Relaxed crystal structures

LiLuSi (F-43m), relaxed in r2SCAN:
{"group": "F-43m", "cell": {"a": 6.063}, "sites": [["Lu", "4a", 0, 0, 0], ["Li", "4c", 0.25, 0.25, 0.25], ["Si", "4b", 0.5, 0.5, 0.5]]}
